Relaxed surfaces of PrNiSi2 (Cmcm)

Miller indices refer to the conventional cell with roughly a = 4.2 Å, b = 16.6 Å, c = 4.1 Å. A slab's termination, or an adsorbate's site, needn't be the most stable one. Unless it was free, the lattice is the bulk crystal's, which may come from another functional.

A (001) slab (6 Ni, 6 Pr and 12 Si atoms), relaxed in RPBE:
24
Lattice="4.2151 0 0 2.1075 8.317 0 0 0 25.8331" pbc="T T F"
Si 4.216 4.14 7.737
Pr 2.108 6.514 7.743
Si 2.108 0.605 7.81
Ni 2.108 2.995 7.812
Pr 4.215 1.753 9.802
Si 2.107 4.171 9.785
Ni 4.214 5.293 9.826
Si 4.215 7.633 9.82
Ni 2.107 3.023 11.845
Si 2.107 0.67 11.893
Si 4.215 4.165 11.904
Pr 2.108 6.526 11.891
Pr 4.215 1.791 13.942
Si 2.107 4.152 13.929
Si 4.215 7.647 13.94
Ni 4.215 5.294 13.988
Si 2.108 0.684 16.014
Ni 2.108 3.024 16.007
Si 4.216 4.146 16.048
Pr 2.108 6.564 16.031
Ni 4.214 5.321 18.022
Si 4.214 7.712 18.023
Pr 4.215 1.803 18.09
Si 2.107 4.177 18.096

A (001) slab with S added as an adsorbate (12 Ni, 12 Pr, 1 S and 24 Si atoms), relaxed in RPBE with the first 24 atoms held:
49
Lattice="8.4301 0 0 2.1075 8.317 0 0 0 25.8331" pbc="T T F"
Si 4.216 4.14 6.487
Si 8.431 4.14 6.487
Pr 2.108 6.514 6.493
Pr 6.323 6.514 6.493
Si 2.108 0.605 6.56
Si 6.323 0.605 6.56
Ni 2.108 2.995 6.562
Ni 6.323 2.995 6.562
Si 2.107 4.171 8.535
Si 6.322 4.171 8.535
Pr 4.215 1.753 8.552
Pr 8.43 1.753 8.552
Ni 4.214 5.293 8.576
Ni 8.429 5.293 8.576
Si 4.215 7.633 8.57
Si 8.43 7.633 8.57
Si 2.107 0.67 10.643
Si 6.322 0.67 10.643
Ni 2.107 3.023 10.595
Ni 6.323 3.023 10.595
Pr 2.108 6.526 10.641
Pr 6.323 6.526 10.641
Si 4.215 4.165 10.654
Si 8.43 4.165 10.654
Pr 4.214 1.779 12.684
Pr 8.43 1.785 12.689
Si 2.112 4.139 12.684
Si 6.321 4.152 12.663
Ni 4.215 5.296 12.727
Ni 8.432 5.288 12.734
Si 4.217 7.641 12.715
Si 8.426 7.643 12.68
Si 6.321 0.68 14.75
Ni 6.327 3.017 14.728
Si 4.213 4.12 14.748
Pr 2.082 6.557 14.733
Si 2.109 0.686 14.77
Ni 2.099 3.009 14.77
Si 8.427 4.146 14.793
Pr 6.346 6.541 14.751
Si 4.21 7.52 16.737
Si 2.083 4.239 16.793
Si 6.346 4.167 16.819
Ni 4.222 5.221 16.765
Ni 8.422 5.335 16.771
Si 8.432 7.716 16.765
Pr 4.194 1.804 16.889
Pr 8.45 1.794 16.896
S 2.113 0.51 18.456

A (001) slab with S added as an adsorbate (12 Ni, 12 Pr, 1 S and 24 Si atoms), relaxed in RPBE with the first 24 atoms held:
49
Lattice="8.4301 0 0 2.1075 8.317 0 0 0 25.8331" pbc="T T F"
Si 4.216 4.14 6.487
Si 8.431 4.14 6.487
Pr 2.108 6.514 6.493
Pr 6.323 6.514 6.493
Si 2.108 0.605 6.56
Si 6.323 0.605 6.56
Ni 2.108 2.995 6.562
Ni 6.323 2.995 6.562
Si 2.107 4.171 8.535
Si 6.322 4.171 8.535
Pr 4.215 1.753 8.552
Pr 8.43 1.753 8.552
Ni 4.214 5.293 8.576
Ni 8.429 5.293 8.576
Si 4.215 7.633 8.57
Si 8.43 7.633 8.57
Si 2.107 0.67 10.643
Si 6.322 0.67 10.643
Ni 2.107 3.023 10.595
Ni 6.323 3.023 10.595
Pr 2.108 6.526 10.641
Pr 6.323 6.526 10.641
Si 4.215 4.165 10.654
Si 8.43 4.165 10.654
Pr 4.21 1.789 12.693
Pr 8.434 1.793 12.695
Si 6.322 4.15 12.672
Si 2.111 4.157 12.682
Ni 4.217 5.302 12.73
Ni 8.431 5.293 12.735
Si 8.434 7.644 12.689
Si 4.209 7.655 12.685
Ni 6.32 2.987 14.726
Pr 6.324 6.58 14.745
Si 2.099 0.701 14.78
Si 6.326 0.673 14.759
Ni 2.102 3.063 14.802
Si 4.252 4.122 14.769
Si 8.384 4.124 14.787
Pr 2.103 6.555 14.795
Ni 4.244 5.334 16.711
Ni 8.401 5.365 16.721
Si 4.229 7.677 16.741
Si 6.333 4.18 16.769
Si 8.413 7.733 16.781
Pr 4.166 1.816 16.925
Pr 8.473 1.812 16.923
Si 2.098 4.321 16.897
S 2.104 2.962 18.614
